Relaxed structures from a DFT study of O on As's site at the Ga core of the 90° Shockley partial in GaAs (F-43m)

They can include metastable forms and reference structures, such as a clean host or a free molecule. Learned potentials proposed many of the starting structures, and made any amorphous part.

The defect in the dipole's cell (As287Ga288O, net moment 1 μB), relaxed in r2SCAN:
576
Lattice="19.6274 -19.6999 0.0151 21.968 19.6999 -0.0305 0 0 16.0337" pbc="T T T"
As 20.445 -16.824 0.021
Ga 22.737 -15.998 0.019
As 15.682 -13.542 0.018
As 22.629 -13.542 0.012
Ga 18.001 -12.717 0.018
Ga 24.912 -12.691 0.005
As 10.976 -10.273 0.024
As 17.967 -10.252 0.011
Ga 20.287 -9.436 0.008
As 20.317 -6.974 0.006
Ga 15.682 -6.167 0.007
Ga 22.636 -6.153 0.001
Ga 29.481 -6.228 0.01
Ga 8.591 -6.129 0.009
As 29.512 -3.788 -0.007
As 36.206 -3.755 0.007
As 8.495 -3.668 0.01
As 22.748 -3.692 -0.003
Ga 3.818 -2.864 0.02
Ga 18.174 -2.828 0.034
Ga 1.127 0.417 0.03
Ga 20.762 0.438 0.03
As 35.444 2.813 0.013
As 21.13 2.879 -0.001
As 14.405 2.988 0.002
Ga 23.47 3.707 -0.008
Ga 37.752 3.696 0.002
Ga 16.657 3.809 -0.011
As 30.601 6.091 0.026
As 16.719 6.231 -0.004
As 23.581 6.163 -0.004
Ga 32.941 6.934 0.007
Ga 19.016 7.019 -0.007
Ga 25.914 6.97 -0.001
As 25.947 9.433 -0.002
As 19.027 9.461 0
Ga 14.43 10.23 0.019
Ga 21.326 10.279 -0.007
Ga 28.272 10.252 0.009
As 21.284 12.73 -0.007
As 28.244 12.72 -0.005
Ga 16.675 13.504 -0.003
Ga 23.587 13.549 -0.009
As 23.482 16.003 -0.015
Ga 18.837 16.812 -0.01
As 3.474 -0.412 0.085
As 18.386 -0.377 0.087
Ga 7.987 0.409 0.066
Ga 30.595 3.603 0.071
As 14.396 12.665 0.058
Ga 31.799 -3.008 0.158
As 32.282 -0.658 0.556
Ga 14.118 0.597 0.567
Ga 11.756 0.566 1.374
As 12.094 -3.679 1.847
Ga 12.127 -6.166 1.948
As 28.74 -0.482 1.943
As 34.679 -0.518 1.911
Ga 24.308 0.425 1.928
As 11.027 2.905 1.889
Ga 13.246 3.856 1.949
Ga 8.717 7.008 1.946
As 16.989 -16.823 2.025
Ga 19.291 -15.99 2.026
As 19.175 -13.534 2.019
As 26.061 -13.515 1.993
Ga 14.471 -12.764 2.025
Ga 21.48 -12.717 2.014
As 14.464 -10.278 2.014
As 21.438 -10.26 2.01
As 28.313 -10.261 1.986
Ga 30.621 -9.501 1.998
Ga 9.801 -9.432 2.033
Ga 16.796 -9.448 2.018
Ga 23.741 -9.438 2.007
As 30.608 -7.076 1.999
As 16.835 -6.971 2.019
As 23.76 -6.985 2.004
As 9.784 -6.944 2.02
Ga 19.174 -6.156 2.013
Ga 26.066 -6.181 1.997
As 5.035 -3.67 2.031
As 19.298 -3.694 2.016
As 26.147 -3.726 1.993
Ga 14.501 -3.287 1.978
Ga 21.638 -2.855 2
Ga 28.452 -2.94 1.996
Ga 35.102 -2.916 2.023
As 21.939 -0.407 1.984
Ga 39.293 0.421 1.99
As 4.261 2.873 2.007
As 17.708 2.939 2.003
As 24.632 2.87 1.983
Ga 34.173 3.542 2.025
Ga 6.521 3.742 1.973
Ga 20.026 3.725 2.002
Ga 27.011 3.656 1.99
As 27.085 6.127 1.997
As 34.104 6.052 2.005
As 20.129 6.177 2.001
As 13.283 6.265 1.995
Ga 29.435 6.922 2.037
Ga 15.584 7.016 2.006
Ga 22.44 6.998 2
As 15.584 9.447 2.019
As 29.45 9.409 2.014
As 22.475 9.455 2
Ga 17.874 10.267 2.005
Ga 24.791 10.275 2.001
As 17.83 12.71 2.004
As 24.765 12.735 1.998
Ga 20.118 13.538 1.998
Ga 27.082 13.569 2.004
As 20.009 15.986 1.989
Ga 22.29 16.82 1.987
As 21.985 19.277 1.993
Ga 32.885 -6.255 2.099
Ga 7.352 -2.79 2.06
O 15.318 0.174 2.14
Ga 4.677 0.426 2.068
Ga 17.203 0.53 2.063
As 31.716 2.743 2.114
As 32.854 -3.828 2.183
As 7.073 -0.338 2.192
Ga 31.017 0.357 2.353
As 11.919 -0.424 3.639
Ga 14.263 0.437 3.818
Ga 11.181 -2.784 3.947
Ga 27.622 0.395 3.903
Ga 35.835 0.399 3.891
As 14.323 2.907 3.932
Ga 9.9 3.79 3.917
As 9.866 6.224 3.938
As 20.453 -16.822 4.028
Ga 22.745 -15.995 4.027
As 15.688 -13.544 4.025
As 22.628 -13.544 4.018
Ga 18.005 -12.719 4.022
Ga 24.92 -12.725 4.009
As 10.976 -10.281 4.031
As 17.972 -10.256 4.018
As 24.869 -10.278 4.008
Ga 27.165 -9.48 3.995
Ga 13.3 -9.419 4.013
Ga 20.29 -9.44 4.014
As 20.321 -6.98 4.012
As 27.157 -7.047 4.001
As 13.307 -6.927 3.993
Ga 29.466 -6.329 4.001
Ga 22.636 -6.154 4.006
Ga 15.658 -6.131 4.01
Ga 8.667 -6.015 4.038
As 29.459 -3.916 3.984
As 22.744 -3.698 4.003
As 36.239 -3.744 4.021
As 15.748 -3.615 4.033
As 8.698 -3.501 4.034
Ga 3.794 -2.874 4.025
Ga 25.062 -2.879 3.994
Ga 18.148 -2.816 3.987
As 3.475 -0.418 4.022
As 18.391 -0.367 4.019
As 25.318 -0.426 3.971
As 38.193 -0.424 3.989
Ga 1.151 0.422 4.007
Ga 20.789 0.441 3.979
As 28.147 2.817 4.016
As 35.445 2.844 4.019
As 21.143 2.884 3.998
As 7.621 2.973 3.994
Ga 16.603 3.75 4.007
Ga 23.484 3.705 3.989
Ga 37.764 3.697 3.995
As 16.691 6.189 4.016
As 23.595 6.167 3.997
Ga 32.943 6.924 4.012
Ga 12.149 7.027 4.004
Ga 18.994 6.992 4.007
Ga 25.928 6.984 3.998
As 19.016 9.439 4.005
As 12.136 9.451 4.006
As 25.969 9.456 4.001
Ga 14.44 10.223 4.031
Ga 21.315 10.266 4.005
Ga 28.3 10.293 4.012
As 21.276 12.718 4.002
As 28.303 12.78 4.004
Ga 16.688 13.512 4.015
Ga 23.578 13.539 4
As 23.466 15.992 3.994
Ga 18.866 16.823 3.998
Ga 30.582 3.583 4.11
As 30.598 6.077 4.066
As 14.42 12.65 4.061
Ga 31.676 -3.035 4.194
Ga 8.159 0.581 4.263
As 31.168 -0.634 4.703
Ga 10.424 0.569 5.317
As 28.862 -0.62 5.744
As 34.832 -0.462 5.927
As 10.972 2.91 5.904
As 16.981 -16.824 6.036
Ga 19.287 -15.994 6.034
As 19.171 -13.536 6.03
As 26.059 -13.51 6.023
Ga 14.513 -12.714 6.026
Ga 21.478 -12.72 6.025
As 21.434 -10.263 6.021
As 28.316 -10.263 5.998
As 14.484 -10.244 6.014
Ga 30.615 -9.476 6.026
Ga 9.815 -9.408 6.034
Ga 16.809 -9.421 6.014
Ga 23.736 -9.442 6.01
As 23.752 -6.991 6.012
As 30.606 -7.047 6.029
As 9.823 -6.914 6.035
As 16.84 -6.949 6.009
Ga 26.059 -6.2 6.005
Ga 12.167 -6.073 6.021
Ga 19.175 -6.136 6.005
As 26.125 -3.754 6.004
As 5.009 -3.698 6.021
As 19.28 -3.676 5.993
As 12.226 -3.584 6.025
Ga 28.428 -3.021 5.969
Ga 21.623 -2.851 5.997
Ga 35.09 -2.925 6.013
Ga 7.313 -2.809 6.022
As 21.914 -0.402 5.984
Ga 24.251 0.44 5.976
Ga 39.328 0.424 5.98
As 4.257 2.88 6.017
As 17.703 2.882 6.008
As 24.611 2.881 6.001
Ga 6.526 3.747 6.015
Ga 13.254 3.704 5.969
Ga 20.017 3.705 6.005
Ga 26.976 3.693 5.99
Ga 34.254 3.681 6.038
As 34.158 6.145 6.018
As 13.274 6.158 5.983
As 20.128 6.163 6.008
As 27.077 6.155 6.009
Ga 8.723 6.997 5.959
Ga 15.56 6.989 6.022
Ga 22.441 6.985 6.003
Ga 29.424 6.959 6.04
As 15.576 9.426 6.033
As 22.472 9.442 6.007
As 29.456 9.439 6.021
Ga 17.872 10.243 6.011
Ga 24.788 10.26 6.006
As 17.84 12.686 6.008
As 24.755 12.719 6.003
Ga 20.123 13.536 6.009
Ga 27.068 13.547 6.003
As 20.02 15.989 6.003
Ga 22.303 16.827 6.004
As 22.04 19.289 6.002
Ga 32.901 -6.27 6.078
As 32.87 -3.839 6.139
Ga 14.611 -2.75 6.07
As 6.806 -0.391 6.075
As 14.961 -0.304 6.098
Ga 4.513 0.419 6.053
Ga 17.337 0.433 6.092
As 31.922 2.813 6.131
Ga 32.583 0.426 6.397
As 10.229 -0.395 7.636
Ga 10.81 -2.781 7.928
As 25.461 -0.417 7.917
Ga 27.866 0.412 7.862
Ga 35.937 0.38 7.908
Ga 9.893 3.763 7.924
As 20.453 -16.821 8.04
Ga 22.742 -15.993 8.034
As 15.686 -13.535 8.036
As 22.635 -13.535 8.029
Ga 18.004 -12.706 8.033
Ga 24.918 -12.682 8.016
As 10.979 -10.26 8.043
As 17.966 -10.24 8.026
As 24.882 -10.236 8.016
Ga 13.311 -9.428 8.021
Ga 20.286 -9.426 8.021
Ga 27.187 -9.437 8.001
As 13.351 -6.952 7.999
As 20.31 -6.963 8.018
As 27.199 -6.989 8.011
Ga 29.505 -6.199 8.027
Ga 8.593 -6.123 8.04
Ga 15.688 -6.128 8.02
Ga 22.631 -6.145 8.013
As 36.229 -3.781 8.007
As 8.505 -3.667 8.039
As 15.818 -3.667 8.009
As 22.74 -3.683 8.005
As 29.558 -3.742 8.015
Ga 3.822 -2.864 8.041
Ga 18.177 -2.853 8.019
Ga 25.065 -2.86 7.996
As 18.532 -0.413 8.03
As 38.246 -0.431 7.991
Ga 20.847 0.436 8.003
As 35.456 2.822 8.03
As 7.649 2.877 8.003
As 21.143 2.882 8.012
As 28.182 2.85 7.969
As 14.385 3.011 8.006
Ga 23.476 3.713 8.006
Ga 37.768 3.705 8.018
Ga 16.662 3.773 8.016
As 30.603 6.096 8.039
As 9.855 6.197 7.958
As 16.72 6.205 8.02
As 23.585 6.167 8.013
Ga 32.941 6.948 8.019
Ga 12.152 6.976 7.987
Ga 19.012 7.01 8.015
Ga 25.917 6.975 8.016
As 12.14 9.408 7.997
As 25.949 9.436 8.016
As 19.026 9.454 8.019
Ga 14.431 10.222 8.038
Ga 21.326 10.273 8.013
Ga 28.274 10.256 8.026
As 21.286 12.725 8.014
As 28.247 12.721 8.014
Ga 16.689 13.48 8.008
Ga 23.589 13.547 8.011
As 23.486 16 8.008
Ga 18.855 16.805 8.006
As 3.499 -0.41 8.103
Ga 1.158 0.421 8.063
Ga 7.939 0.4 8.072
Ga 30.595 3.606 8.079
As 14.403 12.657 8.073
Ga 31.873 -3.011 8.201
Ga 13.905 0.636 8.253
As 32.432 -0.622 8.694
Ga 11.671 0.606 9.316
As 34.707 -0.606 9.781
As 12.24 -3.574 9.872
As 28.747 -0.473 9.933
Ga 24.315 0.429 9.945
As 10.986 2.923 9.912
As 16.996 -16.817 10.043
Ga 19.299 -15.983 10.044
As 19.176 -13.527 10.035
As 26.057 -13.508 10.007
Ga 14.472 -12.754 10.04
Ga 21.481 -12.709 10.03
As 14.466 -10.269 10.031
As 21.436 -10.251 10.026
As 28.31 -10.261 10.001
Ga 30.621 -9.513 10.013
Ga 9.816 -9.398 10.049
Ga 16.795 -9.429 10.033
Ga 23.74 -9.429 10.022
As 30.605 -7.086 10.016
As 16.831 -6.956 10.036
As 23.756 -6.974 10.019
As 9.827 -6.904 10.036
Ga 26.065 -6.172 10.011
Ga 12.171 -6.057 9.964
Ga 19.168 -6.145 10.029
As 19.29 -3.684 10.033
As 26.145 -3.714 10.004
Ga 35.102 -3.024 10.026
Ga 21.629 -2.851 10.015
Ga 28.454 -2.931 10.01
Ga 14.674 -2.795 9.998
As 21.96 -0.404 10.001
Ga 39.288 0.428 10.014
As 4.256 2.872 10.024
As 17.724 2.883 10.022
As 24.636 2.874 9.999
Ga 34.158 3.561 10.028
Ga 20.027 3.713 10.02
Ga 27.013 3.663 10.005
Ga 6.509 3.752 9.983
Ga 13.225 3.817 9.986
As 27.091 6.134 10.013
As 34.102 6.065 10.016
As 13.282 6.235 10.017
As 20.132 6.167 10.019
Ga 29.439 6.938 10.049
Ga 8.715 7.009 9.957
Ga 15.582 6.997 10.024
Ga 22.442 6.994 10.019
As 15.584 9.431 10.036
As 29.463 9.427 10.029
As 22.475 9.451 10.02
Ga 17.872 10.257 10.025
Ga 24.791 10.272 10.02
As 17.83 12.702 10.026
As 24.765 12.733 10.018
Ga 20.118 13.533 10.018
Ga 27.081 13.567 10.022
As 20.008 15.984 10.012
Ga 22.29 16.821 10.008
As 21.985 19.279 10.017
Ga 32.888 -6.296 10.118
As 5.032 -3.672 10.052
Ga 7.349 -2.794 10.084
As 15.206 -0.387 10.084
Ga 4.68 0.425 10.095
Ga 17.493 0.428 10.053
As 31.702 2.763 10.134
As 32.85 -3.87 10.227
As 7.064 -0.339 10.221
Ga 31.009 0.382 10.404
As 11.785 -0.37 11.651
Ga 11.184 -2.753 11.925
Ga 27.626 0.393 11.916
Ga 35.689 0.403 11.947
Ga 9.873 3.805 11.938
As 20.454 -16.822 12.047
Ga 22.745 -15.995 12.046
As 15.68 -13.549 12.039
As 22.626 -13.543 12.035
Ga 18 -12.717 12.038
Ga 24.917 -12.723 12.026
As 10.98 -10.272 12.045
As 17.967 -10.253 12.034
As 24.865 -10.276 12.023
Ga 27.162 -9.483 12.011
Ga 13.301 -9.399 12.025
Ga 20.286 -9.433 12.033
As 20.312 -6.971 12.034
As 27.151 -7.049 12.014
As 13.319 -6.908 12.001
Ga 29.461 -6.336 12.016
Ga 15.667 -6.103 12.037
Ga 22.628 -6.148 12.025
Ga 8.671 -6.009 12.044
As 29.446 -3.922 11.996
As 22.733 -3.69 12.023
As 15.767 -3.633 12.049
As 8.702 -3.501 12.049
Ga 3.788 -2.874 12.041
Ga 25.052 -2.874 12.009
Ga 18.148 -2.835 12.035
As 25.313 -0.42 11.996
As 38.082 -0.427 11.955
Ga 1.145 0.421 12.034
Ga 20.863 0.432 12.039
As 28.144 2.819 12.033
As 14.305 2.874 11.979
As 21.157 2.881 12.019
As 35.419 2.852 12.021
As 7.594 2.992 12.011
Ga 16.596 3.701 12.021
Ga 23.491 3.707 12.009
Ga 37.759 3.69 12.007
As 9.857 6.233 11.956
As 16.688 6.154 12.027
As 23.6 6.167 12.015
Ga 32.942 6.932 12.029
Ga 12.15 7.008 12.023
Ga 18.986 6.979 12.022
Ga 25.932 6.985 12.015
As 12.135 9.436 12.023
As 19.012 9.43 12.025
As 25.973 9.455 12.018
Ga 14.439 10.208 12.046
Ga 21.311 10.261 12.023
Ga 28.303 10.295 12.026
As 21.272 12.715 12.023
As 28.308 12.78 12.019
Ga 16.682 13.501 12.037
Ga 23.574 13.537 12.018
As 23.461 15.991 12.014
Ga 18.845 16.821 12.01
As 36.223 -3.751 12.059
As 3.474 -0.417 12.051
As 18.518 -0.395 12.092
Ga 14.066 0.409 12.113
Ga 30.57 3.606 12.131
As 30.594 6.093 12.08
As 14.418 12.632 12.084
Ga 31.66 -3.044 12.222
Ga 8.098 0.605 12.309
As 31.129 -0.64 12.696
Ga 10.342 0.61 13.331
As 28.843 -0.637 13.762
As 10.959 2.929 13.919
As 16.966 -16.826 14.048
Ga 19.278 -15.999 14.048
As 19.164 -13.541 14.045
As 26.054 -13.507 14.044
Ga 14.509 -12.718 14.043
Ga 21.473 -12.725 14.041
As 21.429 -10.267 14.036
As 28.311 -10.268 14.016
As 14.483 -10.247 14.024
Ga 30.611 -9.482 14.037
Ga 9.816 -9.411 14.049
Ga 16.809 -9.426 14.039
Ga 23.732 -9.448 14.028
As 30.596 -7.057 14.044
As 16.842 -6.956 14.028
As 23.745 -6.997 14.027
As 9.824 -6.916 14.044
Ga 26.051 -6.208 14.021
Ga 12.165 -6.07 14.02
Ga 19.175 -6.135 14.041
As 26.107 -3.762 14.016
As 5.002 -3.701 14.035
As 19.279 -3.674 14.045
As 12.225 -3.58 14.011
Ga 28.409 -3.04 13.986
Ga 21.624 -2.851 14.034
Ga 35.054 -2.918 14.047
Ga 7.303 -2.815 14.025
As 34.748 -0.46 13.994
Ga 24.259 0.436 14.026
Ga 39.244 0.416 13.98
As 4.253 2.877 14.039
As 17.702 2.877 14.031
As 24.613 2.879 14.024
Ga 13.254 3.694 13.997
Ga 20.017 3.701 14.019
Ga 26.977 3.688 14.014
Ga 6.517 3.755 14.04
As 13.272 6.15 14.015
As 34.155 6.141 14.032
As 20.128 6.16 14.024
As 27.077 6.152 14.027
Ga 8.72 6.994 13.982
Ga 15.557 6.983 14.025
Ga 22.44 6.983 14.019
As 15.574 9.421 14.048
As 22.472 9.44 14.023
As 29.456 9.44 14.038
Ga 17.867 10.246 14.028
Ga 24.787 10.258 14.021
As 17.831 12.691 14.034
As 24.754 12.717 14.019
Ga 20.114 13.541 14.024
Ga 27.067 13.544 14.014
As 20.005 15.997 14.019
Ga 22.289 16.83 14.017
As 21.982 19.289 13.999
Ga 32.89 -6.279 14.094
Ga 14.615 -2.754 14.058
As 6.801 -0.4 14.131
As 21.917 -0.402 14.068
Ga 4.51 0.416 14.089
Ga 17.325 0.428 14.081
As 31.899 2.828 14.139
Ga 34.236 3.675 14.063
Ga 29.423 6.96 14.062
As 32.845 -3.855 14.161
As 14.953 -0.321 14.31
Ga 32.464 0.43 14.418
As 10.315 -0.357 15.667
Ga 10.785 -2.771 15.87
Ga 27.884 0.404 15.896
As 24.874 -10.248 16.034
Ga 27.177 -9.453 16.02
Ga 13.309 -9.448 16.033
As 13.338 -6.972 16.005
As 27.181 -7.011 16.028
As 15.804 -3.669 16.019
Ga 25.072 -2.867 16.02
As 25.479 -0.425 15.951
As 38.205 -0.429 16.012
Ga 35.874 0.353 16.016
As 28.185 2.845 15.991
As 7.657 2.88 16.021
Ga 9.902 3.761 15.95
As 9.858 6.197 15.982
Ga 12.148 6.994 16.002
As 12.137 9.421 16.013
